Relaxed structures: R-3m AgScO2(01-12) on P3121 Se(10-10)

5 cells of AgScO2(01-12) on 5 of Se(10-10), with [01-1-1] along [1-21-3]; the film is strained by +4.9% and +0.1% in the plane and −1.9% along its normal. The learned potential PET-MAD placed the film on the substrate, for up to three pairs of terminations. DFT then relaxed up to 6 Å on each side of the interface, with the rest of the substrate held and the rest of the film rigid, and the same atoms of each slab alone.

The interface (35 Ag, 70 O, 35 Sc and 90 Se atoms), relaxed in r2SCAN+rVV10:
230
Lattice="4.312 5.0312 0 -12.9359 10.0624 0 0 0 53.76" pbc="T T F"
Se -6.022 4.926 7.347
Se -1.71 4.926 7.347
Se 2.602 4.926 7.347
Se -10.334 9.957 7.347
Se -6.022 9.957 7.347
Se 1.185 1.598 8.126
Se -7.439 6.629 8.126
Se -3.127 6.629 8.126
Se 1.185 6.629 8.126
Se -7.439 11.66 8.126
Se -1.692 3.26 9.042
Se 2.619 3.26 9.042
Se -10.316 8.291 9.042
Se -6.005 8.291 9.042
Se -1.692 8.291 9.042
Se -3.856 5.018 11.227
Se 0.456 5.018 11.227
Se -12.48 10.05 11.227
Se -8.168 10.05 11.227
Se -3.856 10.05 11.227
Se -0.982 1.677 12.071
Se -5.294 6.708 12.071
Se -0.982 6.708 12.071
Se -9.606 11.739 12.071
Se -5.294 11.739 12.071
Se -3.821 3.354 12.922
Se 0.491 3.354 12.922
Se -8.133 8.385 12.922
Se -3.821 8.385 12.922
Se -8.133 13.417 12.922
Se -5.977 5.031 14.955
Se -1.665 5.031 14.955
Se 2.647 5.031 14.955
Se -10.289 10.062 14.955
Se -5.977 10.062 14.955
Se 1.174 1.677 15.806
Se -7.45 6.708 15.806
Se -3.138 6.708 15.806
Se 1.174 6.708 15.806
Se -7.45 11.739 15.806
Se -1.665 3.354 16.656
Se 2.647 3.354 16.656
Se -10.289 8.385 16.656
Se -5.977 8.385 16.656
Se -1.665 8.385 16.656
Se -3.821 5.031 18.689
Se 0.491 5.031 18.689
Se -12.445 10.062 18.689
Se -8.133 10.062 18.689
Se -3.821 10.062 18.689
Se -0.982 1.677 19.54
Se -5.294 6.708 19.54
Se -0.982 6.708 19.54
Se -9.606 11.739 19.54
Se -5.294 11.739 19.54
Se -3.821 3.354 20.391
Se 0.491 3.354 20.391
Se -8.133 8.385 20.391
Se -3.821 8.385 20.391
Se -8.133 13.417 20.391
Se -5.977 5.031 22.423
Se -1.665 5.031 22.423
Se 2.647 5.031 22.423
Se -10.289 10.062 22.423
Se -5.977 10.062 22.423
Se 1.179 1.701 23.223
Se -7.459 6.695 23.295
Se -3.121 6.721 23.264
Se 1.179 6.714 23.271
Se -7.427 11.745 23.308
Se -1.671 3.361 24.129
Se 2.63 3.363 24.125
Se -10.275 8.405 24.143
Se -6.007 8.388 24.134
Se -1.631 8.382 24.11
Se -12.271 10.224 26.148
Se -3.797 5.088 26.18
Se 0.498 5.125 26.25
Se -3.796 9.953 26.244
Se -8.115 10.173 26.329
Se -5.221 11.701 26.946
Se -5.351 6.636 27.147
Se -0.77 1.742 27.248
Se -0.902 6.79 27.157
Se -9.271 11.963 27.367
Se -3.563 3.372 27.78
Se -7.561 13.609 27.794
Se -8.051 8.338 27.888
Se 0.618 3.508 28.021
Se -3.966 8.334 28.028
O 0.866 6.705 30.144
O -4.234 10.773 30.146
O -1.722 8.746 30.217
O 3.397 4.632 30.294
O -6.893 12.653 30.259
Sc -1.473 1.518 30.62
Sc -4.048 3.571 30.639
Ag -0.511 5.211 30.602
Sc -6.581 5.627 30.623
Ag -3.031 7.206 30.65
Sc -9.198 7.598 30.632
Ag -5.636 9.291 30.619
Ag 2.074 3.109 30.655
Sc -11.858 9.535 30.672
Ag -8.272 11.171 30.657
O 0.69 1.585 30.97
O -1.877 3.656 30.986
O -4.423 5.69 30.99
O -7.008 7.74 31.001
O -9.694 9.683 30.99
O -1.542 1.447 32.647
O -6.685 5.496 32.637
O -4.112 3.465 32.665
O -9.261 7.482 32.653
O -11.89 9.473 32.689
Sc 0.559 1.46 33.083
Sc -2.005 3.493 33.069
Ag 1.409 4.968 33.143
Sc -4.586 5.51 33.085
Sc -7.162 7.54 33.077
Ag -3.743 9.018 33.137
Sc -9.775 9.519 33.082
Ag -6.329 11.012 33.143
Ag -1.16 6.985 33.154
Ag -8.945 13.004 33.172
O 0.055 3.453 33.608
O -2.528 5.482 33.615
O -5.101 7.504 33.618
O -7.71 9.518 33.617
O -10.314 11.503 33.609
O 0.337 1.162 35.138
O -2.25 3.175 35.138
O -4.837 5.187 35.138
O -7.424 7.2 35.138
O -10.011 9.212 35.138
Sc -0.175 3.171 35.684
Ag 3.278 4.679 35.687
Sc -2.762 5.184 35.684
Ag 0.691 6.692 35.687
Sc -5.349 7.196 35.684
Ag -1.896 8.704 35.687
Sc -7.937 9.209 35.684
Ag -4.483 10.717 35.687
Sc -10.524 11.221 35.684
Ag -7.07 12.729 35.687
O 1.901 3.168 36.231
O -0.686 5.181 36.231
O -3.273 7.193 36.231
O -5.86 9.206 36.231
O -8.447 11.218 36.231
O -0.428 2.785 37.742
O -3.015 4.798 37.742
O -5.602 6.81 37.742
O -8.189 8.823 37.742
O -10.776 10.835 37.742
Sc 1.647 2.782 38.288
Sc -0.94 4.794 38.288
Ag 2.513 6.302 38.291
Sc -3.527 6.807 38.288
Ag -0.074 8.315 38.291
Sc -6.114 8.819 38.288
Ag -2.661 10.327 38.291
Sc -8.701 10.832 38.288
Ag -5.248 12.34 38.291
Ag -7.835 14.352 38.291
O 1.136 4.792 38.835
O -1.451 6.804 38.835
O -4.038 8.816 38.835
O -6.625 10.829 38.835
O -9.212 12.841 38.835
O 1.395 2.396 40.346
O -1.192 4.409 40.346
O -3.78 6.421 40.346
O -6.367 8.434 40.346
O -8.954 10.446 40.346
Ag 0.024 0.882 40.895
Ag -2.563 2.894 40.895
Sc 0.882 4.405 40.893
Ag -5.151 4.907 40.895
Sc -1.705 6.418 40.893
Ag -7.738 6.919 40.895
Sc -4.292 8.43 40.893
Ag -10.325 8.932 40.895
Sc -6.879 10.443 40.893
Sc -9.466 12.455 40.893
O 2.959 4.402 41.44
O 0.372 6.415 41.44
O -2.216 8.427 41.44
O -4.803 10.44 41.44
O -7.39 12.452 41.44
O 0.666 4.123 42.966
O -1.921 6.136 42.966
O -4.508 8.148 42.966
O -7.096 10.161 42.966
O -9.683 12.173 42.966
Ag -0.696 2.613 43.425
Ag -3.283 4.626 43.425
Ag -5.87 6.638 43.425
Ag -8.457 8.651 43.425
Ag -11.044 10.663 43.425
Sc 2.719 4.09 43.501
Sc 0.132 6.103 43.501
Sc -2.455 8.115 43.501
Sc -5.042 10.128 43.501
Sc -7.63 12.14 43.501
O 2.24 6.144 43.918
O -0.348 8.156 43.918
O -2.935 10.169 43.918
O -5.522 12.181 43.918
O -8.109 14.194 43.918
O 2.589 3.932 45.596
O 0.002 5.944 45.596
O -2.585 7.957 45.596
O -5.172 9.969 45.596
O -7.759 11.982 45.596
Sc 2.184 6.064 45.927
Sc -0.403 8.076 45.927
Sc -2.991 10.089 45.927
Sc -5.578 12.101 45.927
Sc -8.165 14.114 45.927
Ag 1.202 2.392 45.95
Ag -1.385 4.404 45.95
Ag -3.972 6.417 45.95
Ag -6.559 8.429 45.95
Ag -9.147 10.441 45.95
O -0.159 0.893 46.398
O -2.746 2.906 46.398
O -5.333 4.918 46.398
O -7.92 6.931 46.398
O -10.508 8.943 46.398

The strained slab of R-3m AgScO2(01-12) alone (35 Ag, 70 O and 35 Sc atoms), relaxed in r2SCAN+rVV10:
140
Lattice="4.312 5.0312 0 -12.9359 10.0624 0 0 0 30.24" pbc="T T F"
O 3.488 4.691 7.019
O 0.902 6.704 7.019
O -1.686 8.716 7.019
O -4.273 10.729 7.019
O -6.86 12.741 7.019
Sc -1.44 1.534 7.484
Ag 2.136 3.196 7.494
Sc -4.027 3.547 7.484
Ag -0.452 5.209 7.494
Sc -6.615 5.559 7.484
Ag -3.039 7.221 7.494
Sc -9.202 7.572 7.484
Ag -5.626 9.233 7.495
Sc -11.789 9.584 7.484
Ag -8.213 11.245 7.494
O 0.745 1.655 7.813
O -1.842 3.668 7.813
O -4.429 5.68 7.813
O -7.016 7.693 7.813
O -9.603 9.705 7.813
O -1.495 1.455 9.494
O -4.082 3.467 9.494
O -6.67 5.479 9.494
O -9.257 7.492 9.494
O -11.844 9.504 9.494
Sc 0.615 1.494 9.908
Sc -1.972 3.507 9.907
Sc -4.56 5.519 9.908
Sc -7.146 7.532 9.907
Sc -9.734 9.544 9.908
Ag 1.45 4.983 9.994
Ag -1.138 6.996 9.993
Ag -3.725 9.008 9.993
Ag -6.312 11.02 9.993
Ag -8.9 13.033 9.994
O 0.083 3.475 10.444
O -2.504 5.488 10.444
O -5.091 7.5 10.444
O -7.679 9.513 10.444
O -10.266 11.525 10.444
O 0.371 1.176 11.97
O -2.217 3.189 11.97
O -4.804 5.201 11.97
O -7.391 7.214 11.97
O -9.978 9.226 11.97
Sc -0.142 3.185 12.517
Ag 3.312 4.693 12.519
Sc -2.729 5.198 12.517
Ag 0.724 6.706 12.519
Sc -5.316 7.21 12.517
Ag -1.863 8.718 12.519
Sc -7.903 9.223 12.517
Ag -4.45 10.73 12.519
Sc -10.491 11.235 12.517
Ag -7.037 12.743 12.519
O 1.934 3.182 13.064
O -0.653 5.195 13.064
O -3.24 7.207 13.064
O -5.827 9.22 13.064
O -8.414 11.232 13.064
O -0.394 2.799 14.574
O -2.982 4.812 14.574
O -5.569 6.824 14.574
O -8.156 8.837 14.574
O -10.743 10.849 14.574
Sc 1.68 2.796 15.121
Sc -0.907 4.808 15.121
Ag 2.547 6.316 15.123
Sc -3.494 6.821 15.121
Ag -0.04 8.329 15.123
Sc -6.081 8.833 15.121
Ag -2.628 10.341 15.123
Sc -8.668 10.846 15.121
Ag -5.215 12.354 15.123
Ag -7.802 14.366 15.123
O 1.17 4.805 15.668
O -1.418 6.818 15.668
O -4.005 8.83 15.668
O -6.592 10.843 15.668
O -9.179 12.855 15.668
O 1.428 2.41 17.178
O -1.159 4.423 17.178
O -3.746 6.435 17.178
O -6.334 8.447 17.178
O -8.921 10.46 17.178
Ag 0.057 0.896 17.728
Ag -2.53 2.908 17.728
Sc 0.916 4.419 17.725
Ag -5.117 4.921 17.728
Sc -1.672 6.432 17.725
Ag -7.705 6.933 17.728
Sc -4.259 8.444 17.725
Ag -10.292 8.946 17.728
Sc -6.846 10.457 17.725
Sc -9.433 12.469 17.725
O 2.992 4.416 18.272
O 0.405 6.429 18.272
O -2.182 8.441 18.272
O -4.77 10.454 18.272
O -7.357 12.466 18.272
O 0.699 4.137 19.798
O -1.888 6.15 19.798
O -4.475 8.162 19.798
O -7.062 10.175 19.798
O -9.65 12.187 19.798
Ag -0.663 2.627 20.257
Sc 2.752 4.104 20.334
Ag -3.25 4.64 20.257
Sc 0.165 6.117 20.334
Ag -5.837 6.652 20.257
Sc -2.422 8.129 20.334
Ag -8.424 8.665 20.257
Sc -5.009 10.142 20.334
Ag -11.011 10.677 20.257
Sc -7.596 12.154 20.334
O 2.273 6.158 20.751
O -0.314 8.17 20.751
O -2.902 10.182 20.751
O -5.489 12.195 20.751
O -8.076 14.207 20.751
O 2.623 3.945 22.428
O 0.035 5.958 22.428
O -2.552 7.97 22.428
O -5.139 9.983 22.428
O -7.726 11.995 22.428
Ag 1.235 2.405 22.783
Ag -1.352 4.418 22.783
Sc 2.217 6.078 22.759
Ag -3.939 6.43 22.783
Sc -0.37 8.09 22.759
Ag -6.526 8.443 22.783
Sc -2.957 10.103 22.759
Ag -9.113 10.455 22.783
Sc -5.545 12.115 22.759
Sc -8.132 14.128 22.759
O -0.126 0.907 23.231
O -2.713 2.92 23.231
O -5.3 4.932 23.231
O -7.887 6.945 23.231
O -10.474 8.957 23.231
